Relaxed structures: F-43m CdTe(110) on R-3c InF3(01-12)

4 cells of CdTe(110) on 4 of InF3(01-12), with [1-1-2] along [20-2-1]; the film is strained by +1.9% and −4.9% in the plane and +1.4% along its normal. The learned potential PET-MAD placed the film on the substrate, for up to three pairs of terminations. DFT then relaxed up to 6 Å on each side of the interface, with the rest of the substrate held and the rest of the film rigid, and the same atoms of each slab alone.

The interface (40 Cd, 120 F, 40 In and 40 Te atoms), relaxed in r2SCAN+rVV10:
240
Lattice="5.0827 5.7461 0 -10.1654 11.4923 0 0 0 56" pbc="T T F"
F -3.433 5.462 7.374
F 1.65 5.462 7.374
F -8.516 11.208 7.374
F -3.433 11.208 7.374
F -1.533 3.515 8.545
F -6.616 9.261 8.545
F -1.533 9.261 8.545
F -6.616 15.007 8.545
F -0.817 6.422 8.634
F 4.266 6.422 8.634
F -5.899 12.168 8.634
F -0.817 12.168 8.634
In -2.54 5.303 9.098
In 2.543 5.303 9.098
In -7.622 11.05 9.098
In -2.54 11.05 9.098
In -0.031 2.406 9.345
In -5.114 8.152 9.345
In -0.031 8.152 9.345
In -5.114 13.898 9.345
F 0.923 4.131 9.824
F -3.377 7.158 9.753
F 1.706 7.158 9.753
F -4.16 9.877 9.824
F 0.923 9.878 9.824
F -8.46 12.904 9.753
F -3.377 12.904 9.753
F -4.16 15.624 9.824
F -1.833 5.039 11.065
F 3.249 5.039 11.065
F -6.916 10.785 11.065
F -1.833 10.785 11.065
F -0.889 2.148 11.189
F -5.972 7.894 11.189
F -0.889 7.894 11.189
F -5.972 13.641 11.189
F 1.653 2.967 12.428
F -4.21 5.84 12.423
F 0.872 5.84 12.423
F -3.43 8.713 12.428
F 1.653 8.713 12.428
F -9.293 11.586 12.423
F -4.211 11.586 12.423
F -3.43 14.459 12.428
In 0 1.875 13.028
In -2.541 4.748 13.028
In 2.541 4.749 13.028
In -5.083 7.622 13.028
In 0 7.622 13.028
In -7.624 10.495 13.028
In -2.541 10.495 13.028
In -5.083 13.368 13.028
F -0.868 3.668 13.628
F -1.673 6.541 13.628
F 3.409 6.541 13.628
F -5.951 9.414 13.628
F -0.868 9.414 13.628
F -6.756 12.287 13.628
F -1.673 12.287 13.628
F -5.951 15.16 13.628
F 0.805 1.563 14.921
F -3.347 4.436 14.921
F 1.736 4.436 14.921
F -4.277 7.309 14.921
F 0.806 7.309 14.921
F -8.43 10.182 14.921
F -3.347 10.182 14.921
F -4.277 13.055 14.921
F -1.673 2.33 16.213
F -0.868 5.204 16.213
F 4.215 5.204 16.213
F -6.756 8.077 16.213
F -1.673 8.077 16.213
F -5.951 10.95 16.213
F -0.868 10.95 16.213
F -6.756 13.823 16.213
In 0 1.25 16.813
In -2.541 4.123 16.813
In 2.541 4.123 16.813
In -5.083 6.996 16.813
In 0 6.996 16.813
In -7.624 9.87 16.813
In -2.541 9.87 16.813
In -5.083 12.743 16.813
F 0.868 3.043 17.413
F -3.409 5.916 17.413
F 1.673 5.916 17.413
F -4.215 8.789 17.413
F 0.868 8.789 17.413
F -8.492 11.662 17.413
F -3.409 11.662 17.413
F -4.215 14.535 17.413
F -0.805 0.938 18.705
F -1.736 3.811 18.705
F 3.347 3.811 18.705
F -5.888 6.684 18.705
F -0.806 6.684 18.705
F -6.819 9.557 18.705
F -1.736 9.557 18.705
F -5.888 12.43 18.705
F 0.868 4.579 19.998
F -3.409 7.452 19.998
F 1.673 7.452 19.998
F -4.215 10.325 19.998
F 0.868 10.325 19.998
F -8.492 13.198 19.998
F -3.409 13.198 19.998
F -4.215 16.071 19.998
In 0.01 0.632 20.607
In -2.538 3.496 20.574
In 2.555 3.5 20.555
In -5.087 6.361 20.599
In -0.002 6.37 20.598
In -7.622 9.243 20.6
In -2.558 9.234 20.61
In -5.082 12.116 20.575
F -0.869 2.43 21.187
F -1.688 5.297 21.173
F 3.433 5.299 21.163
F -5.961 8.143 21.176
F -0.88 8.161 21.169
F -6.748 11.037 21.184
F -1.7 11.024 21.183
F -5.934 13.912 21.198
F -4.292 11.719 22.442
F 1.946 3.416 22.494
F 0.732 6.169 22.529
F -3.443 8.736 22.455
F 1.768 8.953 22.47
F -9.286 12.049 22.488
F -3.227 14.718 22.531
F -4.557 5.968 22.575
F -1.17 9.432 23.747
F -6.77 12.711 23.744
F -0.825 4.112 23.782
F -5.929 9.657 23.905
F -1.989 12.47 23.948
F -5.565 15.93 23.876
F -1.735 6.746 24.017
F 3.636 7.041 24.004
In -2.485 3.046 24.349
In -5.118 11.539 24.317
In -7.15 14.697 24.255
In -2.892 8.404 24.431
In -0.396 11.214 24.389
In 0.4 0.487 24.517
In 0.096 5.827 24.478
In -2.603 14.416 24.505
F 1.126 2.419 24.737
F -4.471 13.511 24.661
F 1.978 4.98 24.825
F -3.552 4.771 24.852
F -4.699 7.38 24.93
F 0.846 7.76 24.899
F -3.499 10.334 24.914
F -8.186 10.683 24.91
F -6.621 14.672 26.226
F -5.581 11.59 26.275
F -2.098 2.844 26.35
F -2.766 7.973 26.452
Te -0.722 10.352 27.201
Te -0.051 5.622 27.33
Te -7.272 8.364 27.322
Te 0.806 1.021 27.422
Cd -4.659 7.193 27.439
Cd 1.061 8.196 27.451
Cd 1.874 3.618 27.606
Cd -7.026 11.106 27.816
Cd -2.497 9.988 29.444
Cd -3.997 13.974 29.62
Cd -1.553 5.405 29.746
Te -4.972 11.374 29.732
Te -6.385 15.506 29.682
Te 2.596 8.545 29.782
Cd -0.457 0.902 29.931
Te -3.49 7.374 29.925
Cd 2.316 4 32.039
Te 0.059 5.697 32.039
Cd -5.308 6.873 32.039
Cd 1.045 8.309 32.039
Te -7.565 8.57 32.039
Te -1.212 10.007 32.039
Cd -6.579 11.182 32.039
Te -8.836 12.88 32.039
Cd -0.226 1.127 34.379
Te -2.483 2.824 34.378
Cd -1.496 5.436 34.379
Te -3.753 7.134 34.378
Cd -2.767 9.746 34.379
Te -5.024 11.443 34.378
Cd -4.038 14.055 34.379
Te -6.295 15.753 34.378
Cd 2.316 4 36.718
Te 0.059 5.697 36.718
Cd -5.308 6.873 36.718
Cd 1.045 8.309 36.718
Te -7.565 8.57 36.718
Te -1.212 10.007 36.718
Cd -6.579 11.182 36.718
Te -8.836 12.88 36.718
Cd -0.226 1.127 39.058
Te -2.483 2.824 39.057
Cd -1.496 5.436 39.058
Te -3.753 7.134 39.057
Cd -2.767 9.746 39.058
Te -5.024 11.443 39.057
Cd -4.038 14.055 39.058
Te -6.295 15.753 39.057
Cd 2.316 4 41.397
Te 0.059 5.697 41.397
Cd -5.308 6.873 41.397
Cd 1.045 8.309 41.397
Te -7.565 8.57 41.397
Te -1.212 10.007 41.397
Cd -6.579 11.182 41.397
Te -8.836 12.88 41.397
Cd -0.226 1.127 43.737
Te -2.483 2.824 43.737
Cd -1.496 5.436 43.737
Te -3.753 7.134 43.737
Cd -2.767 9.746 43.737
Te -5.024 11.443 43.737
Cd -4.038 14.055 43.737
Te -6.295 15.753 43.737
Te 0.127 5.685 46.015
Te -7.497 8.558 46.015
Te -1.144 9.995 46.015
Te -8.768 12.868 46.015
Cd 2.409 3.986 46.171
Cd -5.216 6.859 46.171
Cd 1.138 8.296 46.171
Cd -6.486 11.169 46.171
Cd -0.694 1.056 47.789
Cd -1.965 5.366 47.789
Cd -3.236 9.675 47.789
Cd -4.506 13.985 47.789
Te 3.719 4.254 48.631
Te -3.905 7.127 48.631
Te 2.449 8.563 48.631
Te -5.175 11.436 48.631

The strained slab of F-43m CdTe(110) alone (40 Cd and 40 Te atoms), relaxed in r2SCAN+rVV10:
80
Lattice="5.0827 5.7461 0 -10.1654 11.4923 0 0 0 34.56" pbc="T T F"
Te 1.186 1.385 6.537
Te -0.085 5.694 6.537
Te -1.355 10.004 6.537
Te -2.626 14.314 6.537
Cd 1.857 3.935 7.378
Cd -5.768 6.809 7.378
Cd 0.586 8.245 7.378
Cd -7.038 11.118 7.378
Cd -0.127 1.12 8.994
Cd -1.398 5.429 8.995
Cd -2.669 9.739 8.994
Cd -3.939 14.048 8.995
Te -2.41 2.818 9.155
Te -3.681 7.128 9.155
Te -4.952 11.437 9.155
Te -6.222 15.747 9.155
Cd 2.318 3.994 11.431
Te 0.061 5.692 11.431
Cd -5.306 6.867 11.431
Cd 1.047 8.304 11.431
Te -7.563 8.565 11.431
Te -1.209 10.002 11.431
Cd -6.577 11.177 11.431
Te -8.834 12.875 11.431
Cd -0.223 1.121 13.771
Te -2.48 2.819 13.771
Cd -1.494 5.431 13.771
Te -3.751 7.129 13.771
Cd -2.764 9.741 13.771
Te -5.021 11.438 13.771
Cd -4.035 14.05 13.771
Te -6.292 15.748 13.771
Cd 2.318 3.994 16.111
Te 0.061 5.692 16.11
Cd -5.306 6.867 16.111
Cd 1.047 8.304 16.111
Te -7.563 8.565 16.11
Te -1.209 10.002 16.11
Cd -6.577 11.177 16.111
Te -8.834 12.875 16.11
Te -2.48 2.819 18.45
Te -3.751 7.129 18.45
Te -5.021 11.438 18.45
Te -6.292 15.748 18.45
Cd -0.223 1.121 18.45
Cd -1.494 5.431 18.45
Cd -2.764 9.741 18.45
Cd -4.035 14.05 18.45
Cd 2.318 3.994 20.79
Te 0.061 5.692 20.789
Cd -5.306 6.867 20.79
Cd 1.047 8.304 20.79
Te -7.563 8.565 20.789
Te -1.209 10.002 20.789
Cd -6.577 11.177 20.79
Te -8.834 12.875 20.789
Cd -0.223 1.121 23.129
Te -2.48 2.819 23.129
Cd -1.494 5.431 23.129
Te -3.751 7.129 23.129
Cd -2.764 9.741 23.129
Te -5.021 11.438 23.129
Cd -4.035 14.05 23.129
Te -6.292 15.748 23.129
Te 0.129 5.68 25.408
Te -7.495 8.553 25.408
Te -1.141 9.99 25.408
Te -8.765 12.863 25.408
Cd 2.411 3.981 25.563
Cd -5.213 6.854 25.563
Cd 1.14 8.291 25.563
Cd -6.484 11.164 25.563
Cd -0.692 1.051 27.181
Cd -1.962 5.361 27.181
Cd -3.233 9.67 27.181
Cd -4.504 13.98 27.181
Te 3.722 4.249 28.023
Te -3.902 7.122 28.023
Te 2.451 8.558 28.023
Te -5.173 11.431 28.023
